Relaxed structures from a DFT study of As substituting for Si at the coincidence interface of tetragonal MoSi2(110) with β-Si3N4(0001)

They can include metastable forms and reference structures, such as a clean host or a free molecule. Learned potentials proposed many of the starting structures, and made any amorphous part.

A periodic cell (AsMo18N32Si59), relaxed in r2SCAN with the first 23 atoms held:
110
Lattice="6.7653 3.9183 0 -6.7868 3.9183 0 -1.0811 -1.0037 25.6823" pbc="T T T"
Si 0.941 5.972 0.062
Si -1.413 4.756 0.24
Mo -3.772 3.502 0.374
Si 0.759 0.897 0.512
Mo 5.305 3.437 0.501
Si 3.086 4.744 0.546
Mo 0.748 3.453 0.586
N -0.237 2.461 22.421
N 4.633 2.502 22.407
N -4.623 2.764 22.398
Si 1.504 2.248 22.485
Si 3.913 4.116 22.478
Si 1.093 5.274 22.542
N 2.167 3.876 22.606
N -2.298 1.153 23.783
N 2.047 1.276 23.806
Si -4.085 3.576 23.821
Si -1.153 2.476 23.9
N -2.33 3.887 23.904
Si -1.728 5.633 23.895
N 0.05 5.395 23.954
Si -2.576 1.001 25.525
Si 1.743 1.267 25.553
Si -0.36 0.159 2.647
Si -4.861 2.789 2.644
Si -2.62 4.084 2.562
Mo -2.608 1.486 2.729
Mo 1.915 1.462 2.723
Si -0.361 2.772 2.7
Si 4.173 2.761 2.655
Si 1.915 4.08 2.696
Mo -0.353 5.389 2.704
Si 0.817 0.803 4.905
Si -1.459 2.11 4.946
Si 3.062 2.105 4.928
Mo -3.713 3.418 4.939
Mo 5.316 3.414 4.944
Si -1.453 4.727 4.9
Si 3.064 4.729 4.915
Si 0.783 6.022 4.915
Mo 0.798 3.415 4.956
Si -0.31 0.126 7.205
Mo -2.56 1.432 7.176
Mo 1.957 1.447 7.164
Si -4.823 2.745 7.18
Si -0.293 2.757 7.2
Si 4.213 2.754 7.181
Si -2.574 4.05 7.195
Si 1.936 4.051 7.219
Mo -0.313 5.365 7.176
Si 0.856 0.773 9.415
Si -1.409 2.088 9.431
Si 3.1 2.078 9.436
Mo -3.664 3.384 9.373
Mo 0.833 3.395 9.428
Mo 5.364 3.384 9.427
Si -1.394 4.7 9.47
Si 3.084 4.697 9.47
Si 0.826 5.99 9.54
Mo 1.979 1.378 11.541
Mo -2.537 1.353 11.566
Si -2.552 3.974 11.596
As -0.261 0.135 11.703
Mo -0.343 5.384 11.732
Si 1.968 3.996 11.873
Si 4.133 2.558 11.972
Si -4.553 2.832 12.249
Si -0.42 2.769 12.205
N 4.647 2.568 13.762
N 2.141 3.894 13.842
Si 3.959 4.251 13.837
Si 1.505 2.17 13.869
N -0.221 2.49 13.946
Si 0.957 5.248 13.949
N -4.808 2.736 13.988
N -2.42 3.89 15.126
Si -1.74 5.517 15.196
N -2.347 1.073 15.33
N 1.956 1.373 15.342
Si -1.323 2.509 15.263
Si -4.167 3.666 15.271
N -0.006 5.275 15.372
Si 1.417 2.269 16.731
N -0.344 2.458 16.722
N 4.606 2.462 16.678
N -4.668 2.836 16.731
N 2.126 3.896 16.689
Si 3.891 4.085 16.72
Si 1.064 5.314 16.754
Si -4.152 3.699 18.147
N -2.389 3.886 18.123
Si -1.677 5.51 18.125
N -2.357 1.005 18.16
N 1.906 1.399 18.165
Si -1.335 2.456 18.151
N 0.087 5.333 18.192
Si 1.433 2.263 19.602
N -0.331 2.439 19.583
N 4.645 2.455 19.574
N -4.648 2.842 19.582
N 2.146 3.885 19.625
Si 3.911 4.072 19.597
Si 1.093 5.312 19.626
N -2.341 1.018 21.018
N 1.948 1.389 21.023
Si -1.301 2.452 21.03
Si -4.121 3.686 21.005
Si -1.649 5.508 21.015
N -2.359 3.882 21.064
N 0.11 5.314 21.072

A periodic cell (AsMo18N32Si59), relaxed in r2SCAN with the first 23 atoms held:
110
Lattice="6.7653 3.9183 0 -6.7868 3.9183 0 -1.0811 -1.0037 25.6823" pbc="T T T"
Si 0.941 5.972 0.062
Si -1.413 4.756 0.24
Mo -3.772 3.502 0.374
Si 0.759 0.897 0.512
Mo 5.305 3.437 0.501
Si 3.086 4.744 0.546
Mo 0.748 3.453 0.586
N -0.237 2.461 22.421
N 4.633 2.502 22.407
N -4.623 2.764 22.398
Si 1.504 2.248 22.485
Si 3.913 4.116 22.478
Si 1.093 5.274 22.542
N 2.167 3.876 22.606
N -2.298 1.153 23.783
N 2.047 1.276 23.806
Si -4.085 3.576 23.821
Si -1.153 2.476 23.9
N -2.33 3.887 23.904
Si -1.728 5.633 23.895
N 0.05 5.395 23.954
Si -2.576 1.001 25.525
Si 1.743 1.267 25.553
Si -4.877 2.803 2.649
Si -2.636 4.096 2.567
Si -0.378 0.173 2.651
Mo -2.626 1.499 2.737
Mo 1.898 1.475 2.73
Si -0.378 2.787 2.704
Si 4.157 2.777 2.659
Si 1.897 4.094 2.701
Mo -0.37 5.401 2.711
Si 0.787 0.829 4.912
Si 3.031 2.13 4.936
Si -1.482 4.753 4.909
Si 3.033 4.756 4.924
Si 0.752 6.045 4.923
Si -1.492 2.135 4.956
Mo -3.743 3.443 4.951
Mo 0.768 3.438 4.966
Mo 5.285 3.439 4.952
Si -0.355 0.16 7.209
Mo -2.605 1.471 7.199
Mo 1.913 1.478 7.185
Si -4.867 2.782 7.189
Si -0.337 2.791 7.206
Si 4.178 2.795 7.186
Si -2.62 4.082 7.21
Si 1.892 4.088 7.233
Mo -0.354 5.404 7.188
Si 0.796 0.814 9.424
Si 3.046 2.14 9.419
Mo -3.716 3.448 9.423
Mo 0.771 3.45 9.432
Si -1.476 2.124 9.468
Mo 5.297 3.429 9.455
Si -1.442 4.743 9.456
Si 3.025 4.762 9.503
Si 0.767 6.037 9.56
Mo 1.917 1.462 11.537
Si -0.405 0.325 11.591
Mo -2.655 1.461 11.639
As -2.627 4.031 11.703
Si 1.913 3.965 11.813
Mo -0.352 5.424 11.768
Si 4.154 2.71 11.872
Si -0.382 2.741 12.239
Si -5.171 3.063 12.246
N 4.727 2.569 13.717
Si 1.542 2.179 13.868
N -4.673 2.698 13.893
N 2.207 3.886 13.868
Si 4.027 4.214 13.851
Si 1.029 5.207 13.92
N -0.174 2.502 13.983
N -2.36 3.893 15.125
Si -4.099 3.658 15.244
Si -1.676 5.521 15.168
N -2.297 1.066 15.331
N 1.991 1.348 15.325
Si -1.274 2.504 15.279
N 0.062 5.304 15.34
Si 1.456 2.252 16.726
N -0.303 2.451 16.734
N 4.649 2.455 16.656
N -4.613 2.822 16.7
N 2.164 3.88 16.684
Si 3.929 4.074 16.717
Si 1.108 5.307 16.741
Si -4.117 3.688 18.135
N -2.356 3.878 18.114
Si -1.646 5.503 18.112
N -2.33 0.998 18.156
N 1.935 1.385 18.16
Si -1.304 2.447 18.154
N 0.12 5.332 18.172
Si 1.453 2.254 19.599
N -0.311 2.432 19.586
N 4.665 2.449 19.561
N -4.626 2.834 19.571
N 2.164 3.877 19.617
Si 3.929 4.066 19.593
Si 1.112 5.306 19.62
N -2.333 1.014 21.014
N 1.958 1.384 21.022
Si -1.292 2.449 21.03
Si -4.112 3.68 21.004
Si -1.641 5.507 21.013
N -2.35 3.879 21.057
N 0.119 5.313 21.062

A periodic cell (AsMo18N32Si59), relaxed in r2SCAN with the first 23 atoms held:
110
Lattice="6.7653 3.9183 0 -6.7868 3.9183 0 -1.0811 -1.0037 25.6823" pbc="T T T"
Si 0.941 5.972 0.062
Si -1.413 4.756 0.24
Mo -3.772 3.502 0.374
Si 0.759 0.897 0.512
Mo 5.305 3.437 0.501
Si 3.086 4.744 0.546
Mo 0.748 3.453 0.586
N -0.237 2.461 22.421
N 4.633 2.502 22.407
N -4.623 2.764 22.398
Si 1.504 2.248 22.485
Si 3.913 4.116 22.478
Si 1.093 5.274 22.542
N 2.167 3.876 22.606
N -2.298 1.153 23.783
N 2.047 1.276 23.806
Si -4.085 3.576 23.821
Si -1.153 2.476 23.9
N -2.33 3.887 23.904
Si -1.728 5.633 23.895
N 0.05 5.395 23.954
Si -2.576 1.001 25.525
Si 1.743 1.267 25.553
Si -0.381 0.176 2.649
Si -4.881 2.806 2.643
Si -2.638 4.099 2.562
Mo -2.629 1.501 2.736
Mo 1.895 1.478 2.729
Si -0.38 2.789 2.699
Si 4.153 2.78 2.655
Si 1.894 4.097 2.699
Mo -0.373 5.404 2.711
Si 0.78 0.836 4.907
Si 3.026 2.136 4.931
Mo -3.745 3.45 4.942
Si -1.488 4.758 4.901
Si 3.03 4.76 4.918
Si 0.743 6.049 4.913
Si -1.496 2.14 4.951
Mo 0.762 3.444 4.965
Mo 5.279 3.444 4.952
Si -4.857 2.8 7.13
Si -0.367 0.173 7.205
Mo -2.613 1.477 7.197
Mo 1.905 1.485 7.181
Si -0.348 2.799 7.203
Si 4.172 2.8 7.183
Si -2.627 4.09 7.202
Si 1.89 4.089 7.221
Mo -0.36 5.413 7.192
Si 0.761 0.885 9.42
Si 3.036 2.139 9.42
Mo -3.737 3.449 9.4
Mo 0.763 3.463 9.412
Si -1.5 2.139 9.491
Mo 5.291 3.437 9.453
Si -1.504 4.721 9.473
Si 3.059 4.725 9.505
As 0.763 6.043 9.567
Mo 1.899 1.47 11.526
Si -0.423 0.353 11.612
Si -2.624 4.048 11.597
Mo -2.682 1.472 11.655
Si 1.925 3.943 11.834
Mo -0.351 5.445 11.767
Si 4.142 2.599 11.926
Si -0.501 2.807 12.284
Si -5.114 3.117 12.283
N 4.726 2.561 13.738
Si 1.527 2.164 13.861
N -4.612 2.673 13.901
N 2.197 3.872 13.874
Si 4.022 4.204 13.857
Si 1.043 5.211 13.918
N -0.18 2.507 13.997
N -2.346 3.893 15.139
Si -1.664 5.519 15.182
N -2.296 1.058 15.336
N 1.986 1.337 15.323
Si -1.272 2.496 15.294
Si -4.08 3.657 15.257
N 0.077 5.319 15.339
Si 1.46 2.245 16.727
N -0.299 2.446 16.744
N 4.655 2.451 16.665
N -4.602 2.818 16.708
N 2.168 3.874 16.688
Si 3.933 4.069 16.723
Si 1.117 5.305 16.744
Si -4.112 3.685 18.142
N -2.351 3.875 18.121
Si -1.64 5.5 18.119
N -2.327 0.995 18.16
N 1.94 1.381 18.163
Si -1.301 2.443 18.162
N 0.126 5.329 18.174
Si 1.456 2.252 19.601
N -0.308 2.429 19.591
N 4.668 2.447 19.564
N -4.623 2.832 19.575
N 2.167 3.875 19.619
Si 3.931 4.063 19.597
Si 1.115 5.304 19.623
N -2.332 1.013 21.015
N 1.96 1.383 21.024
Si -1.291 2.448 21.032
Si -4.11 3.68 21.007
Si -1.64 5.505 21.016
N -2.349 3.878 21.059
N 0.12 5.312 21.063

A periodic cell (AsMo18N32Si59), relaxed in r2SCAN with the first 23 atoms held:
110
Lattice="6.7653 3.9183 0 -6.7868 3.9183 0 -1.0811 -1.0037 25.6823" pbc="T T T"
Si 0.941 5.972 0.062
Si -1.413 4.756 0.24
Mo -3.772 3.502 0.374
Si 0.759 0.897 0.512
Mo 5.305 3.437 0.501
Si 3.086 4.744 0.546
Mo 0.748 3.453 0.586
N -0.237 2.461 22.421
N 4.633 2.502 22.407
N -4.623 2.764 22.398
Si 1.504 2.248 22.485
Si 3.913 4.116 22.478
Si 1.093 5.274 22.542
N 2.167 3.876 22.606
N -2.298 1.153 23.783
N 2.047 1.276 23.806
Si -4.085 3.576 23.821
Si -1.153 2.476 23.9
N -2.33 3.887 23.904
Si -1.728 5.633 23.895
N 0.05 5.395 23.954
Si -2.576 1.001 25.525
Si 1.743 1.267 25.553
Si -0.359 0.163 2.634
Si -4.862 2.792 2.628
Si 4.171 2.764 2.639
Si -2.62 4.088 2.55
Mo -2.608 1.492 2.716
Mo 1.917 1.466 2.71
Si -0.363 2.775 2.687
Si 1.915 4.085 2.685
Mo -0.352 5.393 2.687
Si 0.814 0.811 4.882
Si -1.459 2.116 4.928
Si 3.058 2.111 4.902
Mo -3.715 3.427 4.917
Mo 0.798 3.418 4.936
Mo 5.319 3.423 4.913
Si -1.454 4.731 4.871
Si 3.064 4.736 4.894
Si 0.784 6.028 4.89
Mo -2.567 1.445 7.149
Mo 1.962 1.451 7.146
Si -4.822 2.76 7.143
Si 4.228 2.769 7.099
Mo -0.315 5.371 7.14
Si -0.31 0.139 7.176
Si -0.298 2.757 7.178
Si -2.568 4.049 7.165
Si 1.935 4.069 7.181
Mo -3.674 3.413 9.347
Si 0.798 0.75 9.428
Si -1.437 2.079 9.447
As 3.106 2.112 9.428
Mo 0.833 3.388 9.355
Mo 5.359 3.403 9.35
Si -1.369 4.673 9.429
Si 0.829 6.006 9.43
Si 3.065 4.766 9.479
Mo 1.957 1.424 11.533
Si -0.418 0.15 11.59
Mo -2.627 1.396 11.623
Si -2.536 3.974 11.569
Mo -0.211 5.351 11.584
Si 1.962 3.898 11.9
Si 4.34 2.415 12.239
Si -0.411 2.677 12.183
Si -5.071 3.067 12.301
Si 1.464 2.143 13.878
N -0.266 2.469 13.943
N 2.054 3.886 13.866
Si 3.847 4.24 13.938
Si 0.872 5.24 13.915
N 4.452 2.607 13.992
N -4.751 2.68 13.966
N -2.431 3.903 15.16
N 1.903 1.335 15.346
Si -1.346 2.515 15.28
Si -4.168 3.651 15.282
Si -1.779 5.537 15.287
N -2.401 1.109 15.38
N -0.033 5.316 15.38
Si 1.397 2.255 16.738
N -0.36 2.46 16.731
N -4.674 2.823 16.738
N 2.104 3.885 16.698
N 4.585 2.471 16.756
Si 3.867 4.09 16.762
Si 1.046 5.311 16.757
N -2.398 3.886 18.142
N -2.371 1.013 18.188
N 1.891 1.389 18.169
Si -1.345 2.458 18.165
Si -4.16 3.693 18.153
N 0.081 5.327 18.204
Si -1.683 5.509 18.168
Si 1.428 2.259 19.606
N -0.334 2.44 19.589
N 4.642 2.456 19.604
N -4.653 2.837 19.588
N 2.144 3.879 19.632
Si 3.907 4.071 19.617
Si 1.091 5.306 19.632
N -2.343 1.021 21.027
N 1.946 1.385 21.024
Si -1.303 2.453 21.036
Si -4.123 3.684 21.008
Si -1.648 5.503 21.029
N -2.361 3.88 21.07
N 0.109 5.309 21.077

A periodic cell (AsMo18N32Si59), relaxed in r2SCAN with the first 23 atoms held:
110
Lattice="6.7653 3.9183 0 -6.7868 3.9183 0 -1.0811 -1.0037 25.6823" pbc="T T T"
Si 0.941 5.972 0.062
Si -1.413 4.756 0.24
Mo -3.772 3.502 0.374
Si 0.759 0.897 0.512
Mo 5.305 3.437 0.501
Si 3.086 4.744 0.546
Mo 0.748 3.453 0.586
N -0.237 2.461 22.421
N 4.633 2.502 22.407
N -4.623 2.764 22.398
Si 1.504 2.248 22.485
Si 3.913 4.116 22.478
Si 1.093 5.274 22.542
N 2.167 3.876 22.606
N -2.298 1.153 23.783
N 2.047 1.276 23.806
Si -4.085 3.576 23.821
Si -1.153 2.476 23.9
N -2.33 3.887 23.904
Si -1.728 5.633 23.895
N 0.05 5.395 23.954
Si -2.576 1.001 25.525
Si 1.743 1.267 25.553
Si -0.365 0.161 2.645
Si -4.866 2.792 2.639
Si 4.169 2.763 2.649
Si -2.624 4.086 2.559
Mo -2.612 1.489 2.728
Mo 1.911 1.464 2.721
Si -0.366 2.774 2.693
Si 1.911 4.084 2.69
Mo -0.357 5.392 2.703
Si 0.81 0.807 4.899
Si -1.471 2.114 4.936
Si 3.055 2.11 4.923
Mo -3.721 3.422 4.938
Mo 0.794 3.421 4.944
Mo 5.306 3.42 4.941
Si -1.46 4.733 4.894
Si 3.055 4.734 4.907
Si 0.775 6.026 4.91
Si -0.291 2.772 7.145
Si -0.316 0.123 7.192
Mo -2.567 1.442 7.177
Mo 1.941 1.452 7.164
Si -4.834 2.75 7.177
Si 4.205 2.764 7.178
Si -2.589 4.067 7.186
Si 1.926 4.06 7.21
Mo -0.325 5.369 7.172
Si 0.87 0.741 9.421
Si 3.079 2.09 9.429
Mo -3.673 3.396 9.367
Mo 0.819 3.41 9.394
Mo 5.338 3.393 9.413
As -1.424 2.094 9.458
Si 3.015 4.68 9.478
Si -1.419 4.754 9.484
Si 0.805 5.994 9.562
Mo 1.948 1.417 11.536
Si -0.242 0.116 11.615
Mo -2.584 1.375 11.565
Si -2.602 3.997 11.623
Mo -0.346 5.381 11.756
Si 1.951 3.993 11.881
Si 4.162 2.589 11.956
Si -0.409 2.571 12.241
Si -4.713 2.896 12.243
N 4.698 2.578 13.751
Si 3.986 4.257 13.834
Si 1.528 2.174 13.882
N 2.167 3.888 13.864
N -0.201 2.498 13.981
N -4.804 2.734 13.996
Si 0.981 5.231 13.969
N -2.409 3.893 15.131
Si -1.722 5.518 15.197
N -2.333 1.076 15.334
Si -1.313 2.514 15.284
Si -4.157 3.663 15.277
N 1.973 1.371 15.35
N 0.008 5.266 15.383
Si 1.429 2.268 16.739
N -0.333 2.459 16.737
N 4.618 2.463 16.677
N -4.657 2.833 16.737
N 2.137 3.894 16.698
Si 3.902 4.085 16.722
Si 1.075 5.312 16.764
N -2.381 3.886 18.126
Si -1.67 5.51 18.126
N -2.35 1.005 18.163
N 1.914 1.397 18.171
Si -1.327 2.455 18.16
Si -4.143 3.698 18.152
N 0.094 5.333 18.197
Si 1.438 2.263 19.606
N -0.326 2.439 19.59
N 4.649 2.455 19.574
N -4.643 2.841 19.585
N 2.15 3.885 19.628
Si 3.915 4.072 19.599
Si 1.098 5.312 19.63
N -2.339 1.018 21.019
N 1.951 1.388 21.025
Si -1.3 2.452 21.033
Si -4.118 3.686 21.008
Si -1.648 5.508 21.016
N -2.357 3.881 21.065
N 0.111 5.314 21.073

A periodic cell (AsMo18N32Si59), relaxed in r2SCAN with the first 23 atoms held:
110
Lattice="6.7653 3.9183 0 -6.7868 3.9183 0 -1.0811 -1.0037 25.6823" pbc="T T T"
Si 0.941 5.972 0.062
Si -1.413 4.756 0.24
Mo -3.772 3.502 0.374
Si 0.759 0.897 0.512
Mo 5.305 3.437 0.501
Si 3.086 4.744 0.546
Mo 0.748 3.453 0.586
N -0.237 2.461 22.421
N 4.633 2.502 22.407
N -4.623 2.764 22.398
Si 1.504 2.248 22.485
Si 3.913 4.116 22.478
Si 1.093 5.274 22.542
N 2.167 3.876 22.606
N -2.298 1.153 23.783
N 2.047 1.276 23.806
Si -4.085 3.576 23.821
Si -1.153 2.476 23.9
N -2.33 3.887 23.904
Si -1.728 5.633 23.895
N 0.05 5.395 23.954
Si -2.576 1.001 25.525
Si 1.743 1.267 25.553
Si -0.381 0.174 2.649
Si -4.882 2.805 2.644
Si -2.64 4.098 2.565
Mo -2.631 1.5 2.737
Mo 1.894 1.476 2.729
Si -0.384 2.788 2.692
Si 4.153 2.779 2.654
Si 1.893 4.097 2.697
Mo -0.375 5.403 2.711
Si 0.779 0.834 4.907
Si -1.497 2.139 4.949
Si 3.025 2.133 4.93
Mo -3.749 3.447 4.95
Si -1.49 4.756 4.902
Si 3.031 4.762 4.916
Si 0.744 6.05 4.917
Mo 0.758 3.441 4.958
Mo 5.278 3.445 4.952
Si -0.367 0.168 7.21
Mo -2.613 1.477 7.198
Mo 1.908 1.485 7.182
Si -4.876 2.798 7.175
Si -0.349 2.795 7.201
Si 4.173 2.795 7.178
Si -2.627 4.086 7.207
Si 1.868 4.086 7.172
Mo -0.364 5.411 7.19
Si 0.784 0.833 9.422
Si 3.055 2.089 9.42
Mo -3.734 3.439 9.411
Mo 0.768 3.457 9.402
Si -1.435 2.168 9.502
Mo 5.282 3.448 9.452
Si -1.444 4.751 9.478
As 3.018 4.765 9.519
Si 0.716 6.078 9.544
Mo 1.905 1.484 11.528
Si -0.401 0.329 11.606
Si -2.6 4.053 11.599
Mo -2.663 1.472 11.664
Mo -0.331 5.44 11.758
Si 4.15 2.6 11.935
Si 1.898 3.941 11.888
Si -5.091 3.103 12.237
Si -0.482 2.793 12.279
N 4.726 2.569 13.743
Si 1.527 2.164 13.868
N -4.612 2.685 13.884
N 2.198 3.878 13.884
Si 4.024 4.21 13.863
Si 1.047 5.227 13.922
N -0.18 2.503 13.998
N -2.344 3.897 15.138
Si -4.08 3.659 15.25
Si -1.664 5.524 15.183
N -2.296 1.064 15.342
N 1.988 1.339 15.327
Si -1.271 2.5 15.295
N 0.078 5.326 15.339
Si 1.461 2.247 16.729
N -0.298 2.449 16.745
N 4.655 2.454 16.666
N -4.6 2.82 16.703
N 2.169 3.876 16.69
Si 3.933 4.072 16.726
Si 1.119 5.307 16.745
Si -4.111 3.686 18.14
N -2.35 3.877 18.121
Si -1.64 5.502 18.119
N -2.326 0.998 18.163
N 1.941 1.382 18.163
Si -1.3 2.446 18.163
N 0.126 5.332 18.174
Si 1.457 2.252 19.602
N -0.307 2.431 19.591
N 4.669 2.448 19.565
N -4.622 2.833 19.573
N 2.167 3.875 19.619
Si 3.932 4.064 19.598
Si 1.116 5.305 19.622
N -2.331 1.014 21.016
N 1.96 1.383 21.024
Si -1.291 2.449 21.032
Si -4.11 3.68 21.006
Si -1.64 5.506 21.016
N -2.348 3.878 21.059
N 0.121 5.312 21.062

A periodic cell (AsMo18N32Si59), relaxed in r2SCAN with the first 23 atoms held:
110
Lattice="6.7653 3.9183 0 -6.7868 3.9183 0 -1.0811 -1.0037 25.6823" pbc="T T T"
Si 0.941 5.972 0.062
Si -1.413 4.756 0.24
Mo -3.772 3.502 0.374
Si 0.759 0.897 0.512
Mo 5.305 3.437 0.501
Si 3.086 4.744 0.546
Mo 0.748 3.453 0.586
N -0.237 2.461 22.421
N 4.633 2.502 22.407
N -4.623 2.764 22.398
Si 1.504 2.248 22.485
Si 3.913 4.116 22.478
Si 1.093 5.274 22.542
N 2.167 3.876 22.606
N -2.298 1.153 23.783
N 2.047 1.276 23.806
Si -4.085 3.576 23.821
Si -1.153 2.476 23.9
N -2.33 3.887 23.904
Si -1.728 5.633 23.895
N 0.05 5.395 23.954
Si -2.576 1.001 25.525
Si 1.743 1.267 25.553
Si -2.61 4.081 2.549
Si -0.35 0.155 2.635
Si -4.852 2.786 2.629
Si 4.181 2.756 2.641
Mo -2.596 1.485 2.713
Mo 1.927 1.46 2.706
Si -0.352 2.767 2.691
Si 1.926 4.077 2.685
Mo -0.342 5.387 2.683
Si 0.834 0.798 4.879
Si -1.44 2.102 4.928
Si 3.08 2.099 4.904
Mo -3.695 3.413 4.91
Mo 0.817 3.406 4.933
Mo 5.335 3.407 4.917
Si -1.437 4.717 4.87
Si 3.083 4.721 4.895
Si 0.802 6.014 4.887
Mo -2.539 1.427 7.142
Mo 1.982 1.432 7.132
Si -4.796 2.734 7.136
Si 4.24 2.741 7.143
Mo -0.284 5.347 7.132
Si -0.282 0.122 7.171
Si -0.273 2.741 7.181
Si -2.548 4.036 7.164
Si 1.965 4.039 7.191
Mo -3.638 3.361 9.342
Mo 5.404 3.375 9.331
Si 0.901 0.757 9.411
Si -1.391 2.054 9.431
Si 3.13 2.07 9.368
Mo 0.862 3.37 9.384
Si -1.394 4.69 9.421
Si 0.873 5.981 9.405
Si 3.132 4.664 9.48
Mo 2.029 1.419 11.532
Mo -0.21 5.339 11.544
Si -0.223 0.103 11.555
Mo -2.52 1.287 11.618
Si -2.532 3.84 11.559
Si 1.908 4.012 11.886
Si -0.353 2.646 12.114
As 4.363 2.385 12.213
Si -4.822 2.925 12.225
N 1.988 3.913 13.845
Si 1.427 2.159 13.871
N -0.321 2.443 13.893
Si 0.783 5.288 13.905
N -4.852 2.716 13.968
Si 3.773 4.258 13.96
N 4.388 2.639 14.075
N -2.481 3.906 15.148
N 1.862 1.352 15.34
Si -1.389 2.521 15.258
Si -4.227 3.657 15.267
Si -1.825 5.532 15.32
N -2.457 1.132 15.392
N -0.084 5.301 15.395
Si 1.363 2.264 16.732
N -0.395 2.467 16.713
N -4.718 2.835 16.734
N 2.073 3.892 16.697
N 4.551 2.478 16.781
Si 3.834 4.099 16.77
Si 1.012 5.316 16.755
Si -4.188 3.699 18.146
N -2.423 3.892 18.14
N -2.393 1.02 18.193
N 1.864 1.395 18.163
Si -1.368 2.465 18.157
N 0.059 5.328 18.211
Si -1.705 5.513 18.18
Si 1.413 2.263 19.603
N -0.35 2.445 19.582
N 4.628 2.459 19.615
N -4.669 2.841 19.586
N 2.131 3.882 19.634
Si 3.894 4.074 19.621
Si 1.079 5.309 19.631
N -2.348 1.024 21.029
N 1.937 1.387 21.021
Si -1.308 2.455 21.035
Si -4.13 3.686 21.004
Si -1.653 5.503 21.032
N -2.367 3.881 21.071
N 0.103 5.309 21.081

A slab (AsMo18N32Si59), relaxed in r2SCAN with the first 23 atoms held:
110
Lattice="6.7653 3.9183 0 -6.7868 3.9183 0 0 0 36.77" pbc="T T F"
N -0.237 2.461 15.292
N -4.623 2.764 15.269
Si 3.913 4.116 15.349
N -2.154 6.42 15.278
Si 1.504 2.248 15.356
Si 1.093 5.274 15.412
N 2.167 3.876 15.477
N 2.047 1.276 16.677
Si -4.085 3.576 16.692
N 4.467 5.071 16.654
Si -1.153 2.476 16.771
N -2.33 3.887 16.775
N 0.05 5.395 16.824
Si -1.728 5.633 16.766
Si 1.743 1.267 18.424
Si 4.189 4.919 18.395
Si -0.14 4.968 18.615
Si -2.494 3.752 18.793
Mo 1.912 6.416 18.927
Mo -0.333 2.449 19.139
Si 2.005 3.74 19.099
Si 6.443 3.812 19.066
Mo -2.563 6.351 19.054
N 2.169 3.866 6.498
N -0.301 2.463 6.699
N -4.592 2.794 6.699
N -2.16 6.348 6.703
Si 1.283 2.416 6.935
Si 3.868 3.821 6.936
Si 1.354 5.357 6.942
Si -1.312 2.446 8.045
Si -4.104 3.681 8.044
Si -1.638 5.479 8.048
N 1.977 1.416 8.137
N -2.352 3.868 8.073
N 4.381 4.925 8.137
N 0.143 5.255 8.146
N 2.169 3.866 9.543
Si 1.424 2.24 9.604
N -0.336 2.396 9.563
N -4.633 2.862 9.563
Si 3.951 4.033 9.604
Si 1.13 5.324 9.614
N -2.08 6.352 9.566
N 1.94 1.386 11.024
Si -1.309 2.441 11.001
Si -4.111 3.687 10.997
N -2.352 3.87 11.017
N 4.431 4.909 11.022
N 0.136 5.306 11.04
Si -1.632 5.486 11.004
N -0.31 2.424 12.444
N -4.625 2.833 12.44
N -2.109 6.363 12.444
Si 1.453 2.25 12.467
N 2.172 3.87 12.489
Si 3.936 4.058 12.466
Si 1.123 5.301 12.49
N 1.958 1.383 13.893
Si -1.289 2.447 13.892
Si -4.109 3.679 13.871
N -2.347 3.876 13.938
N 4.435 4.931 13.885
N 0.124 5.307 13.932
Si -1.637 5.502 13.889
Si -3.728 3.094 21.124
Si 5.297 3.089 21.207
Si -3.718 5.695 21.209
Si 0.799 5.722 21.2
Mo 0.808 0.473 21.292
Si -1.466 1.788 21.252
Si 0.805 3.095 21.255
Mo -1.461 4.401 21.275
Mo 3.048 4.416 21.296
Si 1.936 1.136 23.498
Mo -0.325 2.441 23.529
Mo 4.19 2.445 23.526
Si -2.576 3.757 23.453
Si 1.943 3.759 23.471
Si 6.459 3.753 23.468
Si -0.343 5.049 23.478
Si 4.18 5.055 23.509
Mo 1.927 6.364 23.515
Si -3.715 3.096 25.74
Si 0.804 5.713 25.748
Mo 0.813 0.486 25.768
Si -1.444 1.796 25.761
Si 3.078 1.797 25.767
Si 0.803 3.097 25.754
Si 5.316 3.091 25.757
Mo -1.458 4.407 25.764
Mo 3.063 4.4 25.769
Si 1.917 1.124 28.018
Mo -0.32 2.445 27.997
Mo 4.205 2.449 28.04
Si -2.571 3.756 28.037
Si 1.945 3.759 28.042
Si 6.461 3.756 28.033
Si 4.177 5.044 28.04
Si -0.346 5.053 28.036
Mo 1.928 6.363 27.993
Mo 0.786 0.469 30.184
Si 2.982 1.749 30.224
Mo -1.462 4.397 30.185
Mo 3.052 4.404 30.185
Si -1.429 1.866 30.265
Si -3.746 3.06 30.278
Si 0.758 3.083 30.283
Si 0.868 5.699 30.258
As 5.222 3.033 30.613
